Relaxed structures from a DFT study of the Nb adatom on Nb/Si-terminated C40 NbSi2(11-20)

They can include metastable forms and reference structures, such as a clean host or a free molecule. Learned potentials proposed many of the starting structures, and made any amorphous part.

The clean face (12 Nb and 24 Si atoms), relaxed in r2SCAN with the first 12 atoms held:
36
Lattice="6.5819 0 0 0 8.3039 0 0 0 23" pbc="T T F"
Nb 5.485 0 6.5
Si 5.485 2.836 6.5
Si 5.485 5.468 6.5
Si 3.291 3.494 7.64
Si 1.097 4.81 7.64
Nb 1.097 2.076 7.699
Nb 3.291 6.228 7.699
Si 3.291 0.658 7.757
Si 1.097 7.646 7.757
Si 5.485 1.316 8.897
Nb 5.485 4.152 8.897
Si 5.485 6.988 8.897
Si 1.092 0.66 9.982
Si 3.296 7.644 9.982
Nb 3.293 2.079 10.089
Si 1.111 3.486 10.085
Si 3.277 4.818 10.085
Nb 1.095 6.225 10.089
Nb 5.485 0 11.319
Si 5.473 2.843 11.318
Si 5.497 5.461 11.318
Si 3.281 3.498 12.421
Si 1.107 4.806 12.421
Si 3.288 0.659 12.528
Nb 1.111 2.074 12.459
Nb 3.277 6.23 12.459
Si 1.1 7.645 12.528
Si 5.518 1.382 13.74
Nb 5.485 4.152 13.678
Si 5.451 6.921 13.74
Nb 3.236 2.076 14.743
Nb 1.152 6.227 14.743
Si 1.105 0.61 14.755
Si 1.133 3.479 14.843
Si 3.255 4.825 14.843
Si 3.283 7.694 14.755

A slab (24 Nb and 48 Si atoms), relaxed in r2SCAN with the first 24 atoms held:
72
Lattice="6.5819 -8.3039 0 6.5819 8.3039 0 0 0 23" pbc="T T F"
Si 5.485 -5.468 6.5
Si 5.485 -2.836 6.5
Nb 5.485 0 6.5
Nb 12.067 0 6.5
Si 5.485 2.836 6.5
Si 5.485 5.468 6.5
Si 7.679 -3.494 7.64
Si 3.291 3.494 7.64
Si 9.873 3.494 7.64
Si 7.679 4.81 7.64
Nb 7.679 -6.228 7.699
Nb 3.291 -2.076 7.699
Nb 9.873 -2.076 7.699
Nb 7.679 2.076 7.699
Si 1.097 -0.658 7.757
Si 7.679 -0.658 7.757
Si 3.291 0.658 7.757
Si 9.873 0.658 7.757
Nb 5.485 -4.152 8.897
Si 5.485 -1.316 8.897
Si 12.067 -1.316 8.897
Si 5.485 1.316 8.897
Si 12.067 1.316 8.897
Nb 5.485 4.152 8.897
Si 3.295 -0.66 9.983
Si 9.877 -0.661 9.983
Si 1.093 0.66 9.983
Si 7.674 0.661 9.983
Si 7.693 -4.817 10.085
Si 3.277 -3.487 10.085
Si 9.858 -3.487 10.085
Nb 7.677 -2.078 10.089
Nb 3.293 2.078 10.089
Nb 9.875 2.078 10.089
Si 7.693 3.487 10.085
Nb 7.677 6.226 10.089
Si 5.474 -5.46 11.318
Si 5.496 -2.844 11.318
Nb 5.485 0 11.319
Nb 12.067 0 11.319
Si 5.474 2.844 11.318
Si 5.496 5.46 11.318
Si 7.689 -3.499 12.42
Si 3.281 3.499 12.42
Si 9.863 3.499 12.42
Si 7.689 4.805 12.42
Nb 7.694 -6.229 12.46
Nb 3.276 -2.075 12.46
Nb 9.858 -2.074 12.46
Si 1.1 -0.659 12.528
Si 7.681 -0.659 12.528
Si 3.288 0.659 12.528
Si 9.87 0.659 12.528
Nb 7.694 2.075 12.46
Si 5.517 -6.921 13.739
Nb 5.485 -4.152 13.678
Si 5.452 -1.383 13.739
Si 12.034 -1.383 13.739
Si 5.517 1.383 13.739
Nb 5.485 4.152 13.678
Nb 7.735 -2.075 14.743
Nb 3.235 2.075 14.743
Nb 9.816 2.075 14.743
Nb 7.735 6.228 14.743
Si 7.715 -4.823 14.843
Si 3.255 -3.481 14.843
Si 9.837 -3.481 14.843
Si 3.284 -0.611 14.753
Si 9.866 -0.611 14.753
Si 1.104 0.611 14.753
Si 7.686 0.611 14.753
Si 7.715 3.481 14.843

A slab (25 Nb and 48 Si atoms), relaxed in r2SCAN with the first 24 atoms held:
73
Lattice="6.5819 -8.3039 0 6.5819 8.3039 0 0 0 23" pbc="T T F"
Si 5.485 -5.468 6.5
Si 5.485 -2.836 6.5
Nb 5.485 0 6.5
Nb 12.067 0 6.5
Si 5.485 2.836 6.5
Si 5.485 5.468 6.5
Si 7.679 -3.494 7.64
Si 3.291 3.494 7.64
Si 9.873 3.494 7.64
Si 7.679 4.81 7.64
Nb 7.679 -6.228 7.699
Nb 3.291 -2.076 7.699
Nb 9.873 -2.076 7.699
Nb 7.679 2.076 7.699
Si 1.097 -0.658 7.757
Si 7.679 -0.658 7.757
Si 3.291 0.658 7.757
Si 9.873 0.658 7.757
Nb 5.485 -4.152 8.897
Si 5.485 -1.316 8.897
Si 12.067 -1.316 8.897
Si 5.485 1.316 8.897
Si 12.067 1.316 8.897
Nb 5.485 4.152 8.897
Si 3.272 -0.672 9.981
Si 9.878 -0.655 9.983
Si 1.092 0.655 9.983
Si 7.697 0.672 9.981
Si 7.693 -4.819 10.091
Si 3.283 -3.479 10.117
Si 9.859 -3.485 10.091
Nb 7.678 -2.077 10.09
Nb 3.292 2.077 10.09
Nb 9.882 2.082 10.095
Si 7.687 3.479 10.117
Nb 7.67 6.222 10.095
Nb 5.485 0 11.181
Si 5.49 -5.463 11.31
Si 5.48 5.463 11.311
Si 5.501 -2.822 11.353
Nb 12.067 0 11.355
Si 5.469 2.822 11.353
Si 7.673 -3.497 12.44
Si 3.297 3.497 12.44
Si 9.86 3.479 12.418
Si 7.692 4.825 12.419
Nb 7.716 -6.253 12.459
Nb 3.33 -2.084 12.541
Nb 9.835 -2.051 12.46
Si 1.154 -0.676 12.539
Si 7.611 -0.675 12.481
Si 3.359 0.676 12.481
Si 9.816 0.676 12.539
Nb 7.64 2.085 12.541
Nb 5.501 -4.223 13.71
Nb 5.469 4.222 13.709
Si 5.53 -6.958 13.752
Si 12.022 -1.346 13.752
Nb 5.485 0.002 13.956
Nb 7.645 -2.081 14.748
Nb 3.326 2.081 14.748
Si 7.76 -4.867 14.816
Si 9.793 -3.437 14.816
Si 9.897 -0.638 14.833
Si 1.073 0.639 14.832
Nb 9.867 2.1 14.758
Nb 7.686 6.204 14.758
Si 3.242 -3.529 14.919
Si 3.171 -0.652 14.878
Si 7.799 0.652 14.878
Si 7.729 3.53 14.919
Si 5.11 -2.141 15.213
Si 5.861 2.142 15.217

A slab (25 Nb and 48 Si atoms), relaxed in r2SCAN with the first 24 atoms held:
73
Lattice="6.5819 -8.3039 0 6.5819 8.3039 0 0 0 23" pbc="T T F"
Si 5.485 -5.468 6.5
Si 5.485 -2.836 6.5
Nb 5.485 0 6.5
Nb 12.067 0 6.5
Si 5.485 2.836 6.5
Si 5.485 5.468 6.5
Si 7.679 -3.494 7.64
Si 3.291 3.494 7.64
Si 9.873 3.494 7.64
Si 7.679 4.81 7.64
Nb 7.679 -6.228 7.699
Nb 3.291 -2.076 7.699
Nb 9.873 -2.076 7.699
Nb 7.679 2.076 7.699
Si 1.097 -0.658 7.757
Si 7.679 -0.658 7.757
Si 3.291 0.658 7.757
Si 9.873 0.658 7.757
Nb 5.485 -4.152 8.897
Si 5.485 -1.316 8.897
Si 12.067 -1.316 8.897
Si 5.485 1.316 8.897
Si 12.067 1.316 8.897
Nb 5.485 4.152 8.897
Si 3.288 -0.668 9.979
Si 9.874 -0.662 9.98
Si 1.095 0.655 9.978
Si 7.671 0.661 9.985
Si 7.698 -4.814 10.079
Si 3.283 -3.482 10.111
Si 9.852 -3.481 10.089
Nb 7.671 -2.069 10.102
Nb 3.294 2.073 10.094
Nb 9.888 2.077 10.094
Si 7.701 3.478 10.092
Nb 7.671 6.219 10.103
Si 5.486 -5.435 11.293
Si 5.489 -2.84 11.332
Nb 5.467 -0.023 11.298
Nb 12.068 -0.011 11.272
Si 5.483 2.854 11.293
Si 5.488 5.44 11.31
Nb 7.701 -6.237 12.436
Si 7.687 -3.502 12.41
Si 3.285 3.497 12.43
Si 9.874 3.477 12.448
Si 7.7 4.797 12.439
Nb 3.287 -2.073 12.535
Nb 9.864 -2.082 12.491
Si 1.056 -0.697 12.545
Si 3.242 0.613 12.528
Nb 7.694 2.064 12.478
Si 7.723 -0.637 12.57
Si 9.912 0.666 12.551
Si 5.316 1.428 13.467
Si 5.534 -6.902 13.634
Nb 5.491 -4.143 13.683
Si 12.026 -1.413 13.692
Nb 5.502 4.131 13.706
Si 5.446 -1.335 13.936
Nb 7.724 -2.162 14.733
Si 7.719 -4.855 14.823
Si 9.628 -0.52 14.793
Si 1.113 0.652 14.754
Nb 3.237 2.068 14.773
Nb 9.941 2.058 14.797
Nb 7.672 6.201 14.782
Si 3.233 -3.528 14.877
Si 9.857 -3.502 14.869
Si 3.218 -0.616 14.883
Nb 7.243 0.774 14.902
Si 7.752 3.42 14.956
Si 12.052 0.032 15.654

A slab (25 Nb and 48 Si atoms), relaxed in r2SCAN with the first 24 atoms held:
73
Lattice="6.5819 -8.3039 0 6.5819 8.3039 0 0 0 23" pbc="T T F"
Si 5.485 -5.468 6.5
Si 5.485 -2.836 6.5
Nb 5.485 0 6.5
Nb 12.067 0 6.5
Si 5.485 2.836 6.5
Si 5.485 5.468 6.5
Si 7.679 -3.494 7.64
Si 3.291 3.494 7.64
Si 9.873 3.494 7.64
Si 7.679 4.81 7.64
Nb 7.679 -6.228 7.699
Nb 3.291 -2.076 7.699
Nb 9.873 -2.076 7.699
Nb 7.679 2.076 7.699
Si 1.097 -0.658 7.757
Si 7.679 -0.658 7.757
Si 3.291 0.658 7.757
Si 9.873 0.658 7.757
Nb 5.485 -4.152 8.897
Si 5.485 -1.316 8.897
Si 12.067 -1.316 8.897
Si 5.485 1.316 8.897
Si 12.067 1.316 8.897
Nb 5.485 4.152 8.897
Si 3.292 -0.662 9.986
Si 9.87 -0.663 9.984
Si 1.102 0.664 9.98
Si 7.676 0.661 9.995
Si 7.698 -4.816 10.079
Si 3.277 -3.488 10.093
Si 9.857 -3.485 10.091
Nb 7.671 -2.081 10.085
Nb 3.306 2.076 10.094
Nb 9.878 2.07 10.101
Si 7.695 3.475 10.086
Nb 7.676 6.221 10.095
Si 5.479 -5.429 11.287
Si 5.486 -2.831 11.322
Nb 5.478 0.01 11.329
Nb 12.054 0.013 11.272
Si 5.486 2.842 11.341
Si 5.494 5.444 11.294
Nb 7.697 -6.216 12.438
Si 7.687 -3.5 12.412
Si 3.294 3.489 12.426
Si 9.855 3.481 12.435
Si 7.68 4.785 12.424
Nb 3.244 -2.067 12.481
Nb 9.881 -2.092 12.474
Si 7.679 -0.7 12.532
Si 1.085 -0.634 12.518
Nb 7.708 2.041 12.497
Si 3.304 0.677 12.554
Si 9.884 0.574 12.67
Si 5.498 -6.848 13.614
Si 5.519 6.951 13.568
Nb 5.471 -4.132 13.661
Si 5.407 -1.322 13.742
Nb 5.487 4.188 13.714
Si 5.558 1.355 13.811
Nb 7.621 -2.153 14.727
Si 1.157 0.678 14.738
Nb 3.261 2.09 14.737
Si 7.675 -4.866 14.832
Si 3.24 -3.481 14.837
Si 3.25 -0.629 14.832
Si 7.838 0.51 14.783
Nb 9.893 2.071 14.81
Nb 7.676 6.219 14.759
Si 7.737 3.465 14.85
Si 9.762 -3.576 14.954
Nb 10.014 -0.988 15.137
Si 12.232 0.114 15.67

A slab (25 Nb and 48 Si atoms), relaxed in r2SCAN with the first 24 atoms held:
73
Lattice="6.5819 -8.3039 0 6.5819 8.3039 0 0 0 23" pbc="T T F"
Si 5.485 -5.468 6.5
Si 5.485 -2.836 6.5
Nb 5.485 0 6.5
Nb 12.067 0 6.5
Si 5.485 2.836 6.5
Si 5.485 5.468 6.5
Si 7.679 -3.494 7.64
Si 3.291 3.494 7.64
Si 9.873 3.494 7.64
Si 7.679 4.81 7.64
Nb 7.679 -6.228 7.699
Nb 3.291 -2.076 7.699
Nb 9.873 -2.076 7.699
Nb 7.679 2.076 7.699
Si 1.097 -0.658 7.757
Si 7.679 -0.658 7.757
Si 3.291 0.658 7.757
Si 9.873 0.658 7.757
Nb 5.485 -4.152 8.897
Si 5.485 -1.316 8.897
Si 12.067 -1.316 8.897
Si 5.485 1.316 8.897
Si 12.067 1.316 8.897
Nb 5.485 4.152 8.897
Si 3.3 -0.665 9.982
Si 9.87 -0.666 9.986
Si 1.107 0.663 9.974
Si 7.674 0.658 9.988
Si 7.692 -4.817 10.091
Si 3.28 -3.488 10.086
Si 9.854 -3.481 10.106
Nb 7.671 -2.081 10.096
Nb 3.296 2.079 10.096
Nb 9.877 2.076 10.089
Si 7.697 3.484 10.077
Nb 7.679 6.22 10.082
Si 5.482 -5.456 11.312
Si 5.497 -2.841 11.319
Nb 5.486 0.002 11.324
Nb 12.07 0.018 11.278
Si 5.475 2.843 11.325
Si 5.479 5.453 11.283
Si 7.69 -3.505 12.426
Nb 7.696 2.055 12.45
Si 3.287 3.471 12.447
Si 9.858 3.494 12.412
Si 7.675 4.803 12.402
Nb 7.698 -6.237 12.478
Nb 3.284 -2.084 12.466
Si 7.677 -0.668 12.546
Si 1.149 -0.648 12.476
Si 3.302 0.649 12.537
Si 9.88 0.659 12.52
Nb 9.869 -2.103 12.553
Si 5.606 7.031 13.467
Si 5.507 -6.873 13.743
Nb 5.485 -4.152 13.68
Si 5.498 1.398 13.748
Nb 5.468 4.189 13.706
Si 5.457 -1.394 13.755
Nb 7.722 -2.108 14.737
Nb 9.814 2.115 14.742
Nb 7.677 6.184 14.738
Si 3.251 -3.48 14.836
Si 3.259 -0.651 14.774
Si 9.722 -0.458 14.754
Si 1.056 0.554 14.798
Si 7.6 0.654 14.811
Nb 3.208 2.007 14.755
Si 7.723 3.483 14.789
Si 7.653 -4.896 14.898
Si 9.748 -3.684 14.961
Nb 11.437 -1.95 15.647

A slab (25 Nb and 48 Si atoms), relaxed in r2SCAN with the first 24 atoms held:
73
Lattice="6.5819 -8.3039 0 6.5819 8.3039 0 0 0 23" pbc="T T F"
Si 5.485 -5.468 6.5
Si 5.485 -2.836 6.5
Nb 5.485 0 6.5
Nb 12.067 0 6.5
Si 5.485 2.836 6.5
Si 5.485 5.468 6.5
Si 7.679 -3.494 7.64
Si 3.291 3.494 7.64
Si 9.873 3.494 7.64
Si 7.679 4.81 7.64
Nb 7.679 -6.228 7.699
Nb 3.291 -2.076 7.699
Nb 9.873 -2.076 7.699
Nb 7.679 2.076 7.699
Si 1.097 -0.658 7.757
Si 7.679 -0.658 7.757
Si 3.291 0.658 7.757
Si 9.873 0.658 7.757
Nb 5.485 -4.152 8.897
Si 5.485 -1.316 8.897
Si 12.067 -1.316 8.897
Si 5.485 1.316 8.897
Si 12.067 1.316 8.897
Nb 5.485 4.152 8.897
Si 3.288 -0.661 9.991
Si 9.879 -0.676 9.982
Si 7.67 0.648 9.977
Si 1.099 0.656 9.979
Si 7.704 -4.808 10.087
Si 3.271 -3.462 10.072
Si 9.851 -3.481 10.093
Nb 7.667 -2.068 10.114
Nb 3.291 2.076 10.091
Nb 9.875 2.078 10.089
Si 7.683 3.479 10.114
Nb 7.663 6.22 10.128
Si 5.53 -5.459 11.267
Si 5.464 -2.833 11.316
Nb 5.481 -0.009 11.334
Nb 12.09 0.008 11.276
Si 5.468 2.835 11.315
Si 5.459 5.421 11.311
Si 9.984 3.538 12.21
Si 7.649 -3.53 12.412
Nb 9.86 -2.101 12.448
Si 9.904 0.65 12.357
Nb 7.699 2.061 12.448
Si 3.276 3.508 12.431
Si 7.625 4.842 12.435
Nb 7.649 -6.245 12.461
Nb 3.254 -2.039 12.52
Si 3.231 0.671 12.481
Si 1.02 -0.66 12.599
Si 7.677 -0.697 12.601
Si 5.389 1.318 13.646
Nb 5.449 -4.094 13.705
Si 11.977 -1.494 13.688
Nb 5.521 4.033 13.735
Si 5.508 -1.342 13.804
Si 11.857 1.53 13.842
Nb 8.915 3.707 14.419
Nb 9.167 0.254 14.69
Si 7.628 -4.887 14.838
Nb 7.738 -2.149 14.774
Si 3.186 -0.427 14.803
Si 0.961 0.707 14.798
Nb 3.194 2.142 14.751
Nb 7.662 6.288 14.836
Si 9.943 -3.369 14.872
Si 3.721 -2.646 15.231
Si 7.163 2.057 15.152
Si 12.027 -0.185 15.677
Si 6.679 -0.104 15.792

A slab (25 Nb and 48 Si atoms), relaxed in r2SCAN with the first 24 atoms held:
73
Lattice="6.5819 -8.3039 0 6.5819 8.3039 0 0 0 23" pbc="T T F"
Si 5.485 -5.468 6.5
Si 5.485 -2.836 6.5
Nb 5.485 0 6.5
Nb 12.067 0 6.5
Si 5.485 2.836 6.5
Si 5.485 5.468 6.5
Si 7.679 -3.494 7.64
Si 3.291 3.494 7.64
Si 9.873 3.494 7.64
Si 7.679 4.81 7.64
Nb 7.679 -6.228 7.699
Nb 3.291 -2.076 7.699
Nb 9.873 -2.076 7.699
Nb 7.679 2.076 7.699
Si 1.097 -0.658 7.757
Si 7.679 -0.658 7.757
Si 3.291 0.658 7.757
Si 9.873 0.658 7.757
Nb 5.485 -4.152 8.897
Si 5.485 -1.316 8.897
Si 12.067 -1.316 8.897
Si 5.485 1.316 8.897
Si 12.067 1.316 8.897
Nb 5.485 4.152 8.897
Si 3.296 -0.661 9.989
Si 9.871 -0.665 9.983
Si 1.099 0.665 9.982
Si 7.674 0.661 9.989
Si 7.695 -4.817 10.088
Si 3.278 -3.487 10.093
Si 9.857 -3.486 10.088
Nb 7.67 -2.077 10.091
Nb 3.3 2.077 10.091
Nb 9.877 2.076 10.098
Si 7.692 3.487 10.093
Nb 7.675 6.229 10.098
Si 5.479 -5.45 11.305
Si 5.489 -2.848 11.329
Nb 5.485 0 11.335
Nb 12.066 0 11.27
Si 5.481 2.848 11.329
Si 5.491 5.451 11.305
Nb 7.689 -6.221 12.448
Si 7.683 -3.496 12.423
Nb 9.863 -2.082 12.448
Si 3.287 3.497 12.423
Si 9.863 3.497 12.435
Si 7.69 4.808 12.436
Nb 3.267 -2.062 12.46
Si 1.073 -0.652 12.549
Si 7.69 -0.668 12.531
Si 3.28 0.668 12.531
Si 9.897 0.653 12.549
Nb 7.703 2.063 12.459
Si 5.529 -6.967 13.714
Nb 5.478 -4.164 13.692
Si 12.022 -1.336 13.719
Nb 5.492 4.164 13.692
Si 5.444 -1.383 13.759
Si 5.527 1.384 13.759
Nb 7.724 -2.092 14.743
Nb 3.246 2.092 14.743
Si 7.713 -4.831 14.842
Si 3.236 -3.479 14.847
Si 9.838 -3.472 14.841
Si 9.865 -0.656 14.818
Si 3.266 -0.604 14.756
Si 7.706 0.606 14.755
Si 1.104 0.656 14.814
Nb 9.886 2.046 14.775
Si 7.734 3.478 14.846
Nb 7.668 6.259 14.774
Nb 12.065 0.006 15.894

A slab (25 Nb and 48 Si atoms), relaxed in r2SCAN with the first 24 atoms held:
73
Lattice="6.5819 -8.3039 0 6.5819 8.3039 0 0 0 23" pbc="T T F"
Si 5.485 -5.468 6.5
Si 5.485 -2.836 6.5
Nb 5.485 0 6.5
Nb 12.067 0 6.5
Si 5.485 2.836 6.5
Si 5.485 5.468 6.5
Si 7.679 -3.494 7.64
Si 3.291 3.494 7.64
Si 9.873 3.494 7.64
Si 7.679 4.81 7.64
Nb 7.679 -6.228 7.699
Nb 3.291 -2.076 7.699
Nb 9.873 -2.076 7.699
Nb 7.679 2.076 7.699
Si 1.097 -0.658 7.757
Si 7.679 -0.658 7.757
Si 3.291 0.658 7.757
Si 9.873 0.658 7.757
Nb 5.485 -4.152 8.897
Si 5.485 -1.316 8.897
Si 12.067 -1.316 8.897
Si 5.485 1.316 8.897
Si 12.067 1.316 8.897
Nb 5.485 4.152 8.897
Si 3.296 -0.661 9.989
Si 9.871 -0.665 9.982
Si 1.099 0.665 9.982
Si 7.674 0.661 9.989
Si 7.695 -4.817 10.088
Si 3.277 -3.487 10.093
Si 9.857 -3.486 10.088
Nb 7.67 -2.077 10.091
Nb 3.299 2.077 10.091
Nb 9.877 2.075 10.098
Si 7.692 3.487 10.093
Nb 7.675 6.229 10.098
Si 5.479 -5.45 11.305
Si 5.489 -2.848 11.329
Nb 5.485 0 11.335
Nb 12.067 0 11.27
Si 5.48 2.848 11.329
Si 5.491 5.45 11.305
Nb 7.689 -6.221 12.448
Si 7.683 -3.496 12.423
Nb 9.863 -2.082 12.448
Si 3.287 3.497 12.423
Si 9.863 3.497 12.435
Si 7.689 4.807 12.436
Nb 3.267 -2.063 12.46
Si 1.073 -0.652 12.549
Si 7.69 -0.668 12.531
Si 3.28 0.668 12.531
Si 9.897 0.652 12.548
Nb 7.703 2.063 12.46
Si 5.529 -6.968 13.715
Nb 5.478 -4.164 13.692
Si 12.021 -1.336 13.718
Nb 5.491 4.164 13.692
Si 5.443 -1.384 13.759
Si 5.526 1.383 13.759
Nb 7.723 -2.092 14.743
Nb 3.247 2.092 14.743
Si 7.714 -4.832 14.841
Si 3.236 -3.479 14.846
Si 9.838 -3.472 14.841
Si 9.865 -0.656 14.817
Si 3.265 -0.605 14.756
Si 7.705 0.605 14.756
Si 1.104 0.656 14.815
Nb 9.885 2.045 14.774
Si 7.734 3.479 14.847
Nb 7.667 6.258 14.774
Nb 12.065 0.005 15.894

A slab (25 Nb and 48 Si atoms), relaxed in r2SCAN with the first 24 atoms held:
73
Lattice="6.5819 -8.3039 0 6.5819 8.3039 0 0 0 23" pbc="T T F"
Si 5.485 -5.468 6.5
Si 5.485 -2.836 6.5
Nb 5.485 0 6.5
Nb 12.067 0 6.5
Si 5.485 2.836 6.5
Si 5.485 5.468 6.5
Si 7.679 -3.494 7.64
Si 3.291 3.494 7.64
Si 9.873 3.494 7.64
Si 7.679 4.81 7.64
Nb 7.679 -6.228 7.699
Nb 3.291 -2.076 7.699
Nb 9.873 -2.076 7.699
Nb 7.679 2.076 7.699
Si 1.097 -0.658 7.757
Si 7.679 -0.658 7.757
Si 3.291 0.658 7.757
Si 9.873 0.658 7.757
Nb 5.485 -4.152 8.897
Si 5.485 -1.316 8.897
Si 12.067 -1.316 8.897
Si 5.485 1.316 8.897
Si 12.067 1.316 8.897
Nb 5.485 4.152 8.897
Si 3.287 -0.659 9.979
Si 9.881 -0.662 10.009
Si 1.093 0.659 9.983
Si 7.684 0.651 9.967
Si 7.702 -4.809 10.084
Si 3.278 -3.473 10.069
Si 9.854 -3.473 10.102
Nb 7.669 -2.07 10.103
Nb 3.284 2.083 10.083
Nb 9.879 2.069 10.116
Si 7.693 3.489 10.089
Nb 7.678 6.225 10.113
Si 5.55 -5.483 11.28
Si 5.476 -2.866 11.312
Nb 5.477 -0.024 11.281
Nb 12.077 0.011 11.331
Si 5.442 2.846 11.29
Si 5.452 5.446 11.291
Si 10.005 3.527 12.225
Si 7.68 -3.518 12.413
Nb 7.625 2.075 12.416
Si 3.309 3.488 12.425
Si 7.642 4.838 12.397
Nb 7.692 -6.234 12.481
Nb 3.274 -2.073 12.51
Si 7.616 -0.753 12.506
Si 1.11 -0.645 12.532
Si 3.298 0.689 12.496
Nb 9.883 -2.055 12.562
Si 9.964 0.754 12.569
Si 5.587 6.824 13.617
Nb 5.511 -4.158 13.716
Si 5.504 -1.435 13.748
Si 5.536 1.081 13.69
Nb 5.521 4.094 13.652
Si 5.435 -6.855 13.925
Nb 8.849 3.605 14.393
Nb 8.463 0.528 14.614
Nb 7.715 -2.152 14.732
Si 1.264 0.682 14.737
Si 3.408 -0.501 14.809
Nb 3.426 2.109 14.773
Nb 7.794 6.282 14.793
Si 7.753 -4.872 14.878
Si 9.881 -3.539 14.885
Si 3.778 -2.798 15.211
Si 10.18 -1.217 15.269
Si 6.696 2.388 15.252
Si 12.41 -0.318 15.683

A slab (25 Nb and 48 Si atoms), relaxed in r2SCAN with the first 24 atoms held:
73
Lattice="6.5819 -8.3039 0 6.5819 8.3039 0 0 0 23" pbc="T T F"
Si 5.485 -5.468 6.5
Si 5.485 -2.836 6.5
Nb 5.485 0 6.5
Nb 12.067 0 6.5
Si 5.485 2.836 6.5
Si 5.485 5.468 6.5
Si 7.679 -3.494 7.64
Si 3.291 3.494 7.64
Si 9.873 3.494 7.64
Si 7.679 4.81 7.64
Nb 7.679 -6.228 7.699
Nb 3.291 -2.076 7.699
Nb 9.873 -2.076 7.699
Nb 7.679 2.076 7.699
Si 1.097 -0.658 7.757
Si 7.679 -0.658 7.757
Si 3.291 0.658 7.757
Si 9.873 0.658 7.757
Nb 5.485 -4.152 8.897
Si 5.485 -1.316 8.897
Si 12.067 -1.316 8.897
Si 5.485 1.316 8.897
Si 12.067 1.316 8.897
Nb 5.485 4.152 8.897
Si 3.282 -0.66 9.989
Si 9.865 -0.663 9.985
Si 1.105 0.667 9.988
Si 7.677 0.673 9.995
Si 7.701 -4.812 10.086
Si 3.264 -3.485 10.073
Si 9.856 -3.476 10.097
Nb 7.667 -2.061 10.123
Nb 3.306 2.079 10.098
Nb 9.885 2.069 10.102
Si 7.689 3.471 10.118
Nb 7.663 6.225 10.101
Si 5.502 -5.439 11.282
Si 5.465 -2.863 11.29
Nb 5.482 0 11.276
Nb 12.073 -0.006 11.266
Si 5.49 2.846 11.328
Si 5.478 5.454 11.322
Si 7.676 -3.508 12.421
Nb 3.24 -2.059 12.433
Si 3.293 3.515 12.431
Si 9.859 3.524 12.385
Si 7.668 4.805 12.446
Nb 7.734 -6.23 12.454
Nb 9.833 -2.05 12.474
Si 9.948 0.729 12.511
Nb 7.704 2.07 12.524
Si 1.031 -0.667 12.581
Si 7.583 -0.672 12.62
Si 3.341 0.663 12.58
Si 5.568 -6.902 13.601
Nb 5.456 -4.171 13.66
Si 5.388 -1.427 13.667
Si 5.537 1.376 13.729
Nb 5.473 4.154 13.702
Si 11.918 -1.371 13.773
Nb 10.043 2.192 14.747
Si 7.707 -4.864 14.832
Si 3.24 -3.405 14.836
Nb 7.548 -2.185 14.775
Si 3.243 -0.682 14.832
Nb 9.139 -0.247 14.773
Si 1.128 0.649 14.829
Nb 3.295 2.098 14.785
Nb 7.639 6.201 14.773
Si 9.792 -3.421 14.893
Si 7.787 3.463 14.867
Si 11.98 0.118 15.65
Si 5.469 -0.06 15.661

A slab (25 Nb and 48 Si atoms), relaxed in r2SCAN with the first 24 atoms held:
73
Lattice="6.5819 -8.3039 0 6.5819 8.3039 0 0 0 23" pbc="T T F"
Si 5.485 -5.468 6.5
Si 5.485 -2.836 6.5
Nb 5.485 0 6.5
Nb 12.067 0 6.5
Si 5.485 2.836 6.5
Si 5.485 5.468 6.5
Si 7.679 -3.494 7.64
Si 3.291 3.494 7.64
Si 9.873 3.494 7.64
Si 7.679 4.81 7.64
Nb 7.679 -6.228 7.699
Nb 3.291 -2.076 7.699
Nb 9.873 -2.076 7.699
Nb 7.679 2.076 7.699
Si 1.097 -0.658 7.757
Si 7.679 -0.658 7.757
Si 3.291 0.658 7.757
Si 9.873 0.658 7.757
Nb 5.485 -4.152 8.897
Si 5.485 -1.316 8.897
Si 12.067 -1.316 8.897
Si 5.485 1.316 8.897
Si 12.067 1.316 8.897
Nb 5.485 4.152 8.897
Si 3.293 -0.657 9.986
Si 9.882 -0.663 9.983
Si 1.098 0.669 9.986
Si 7.674 0.66 9.982
Si 7.688 -4.816 10.101
Si 3.279 -3.484 10.088
Si 9.856 -3.483 10.095
Nb 7.671 -2.077 10.089
Nb 3.295 2.082 10.087
Nb 9.875 2.068 10.102
Si 7.696 3.487 10.08
Nb 7.675 6.229 10.102
Si 5.472 -5.456 11.322
Si 5.496 -2.845 11.321
Nb 5.49 0.004 11.32
Nb 12.076 0.022 11.295
Si 5.478 2.838 11.307
Si 5.494 5.436 11.304
Si 7.685 -3.485 12.445
Nb 7.687 2.06 12.438
Si 3.28 3.501 12.411
Si 9.854 3.492 12.417
Si 7.688 4.797 12.44
Nb 7.677 -6.224 12.484
Nb 3.277 -2.062 12.452
Nb 9.875 -2.077 12.46
Si 7.684 -0.677 12.54
Si 1.116 -0.633 12.548
Si 3.298 0.681 12.538
Si 9.858 0.635 12.582
Si 5.561 6.908 13.552
Nb 5.472 -4.163 13.674
Si 5.437 -1.361 13.733
Nb 5.487 4.127 13.704
Si 5.55 1.356 13.779
Si 12.084 1.357 13.866
Nb 3.254 2.115 14.738
Si 7.702 -4.814 14.844
Si 3.255 -3.462 14.83
Nb 7.682 -2.083 14.75
Si 3.295 -0.576 14.763
Si 1.133 0.645 14.814
Si 7.745 0.569 14.771
Nb 9.806 2.15 14.761
Si 7.678 3.425 14.821
Nb 7.731 6.222 14.809
Si 9.874 -3.412 14.982
Nb 10.084 -0.698 15.006
Si 5.38 6.06 15.831
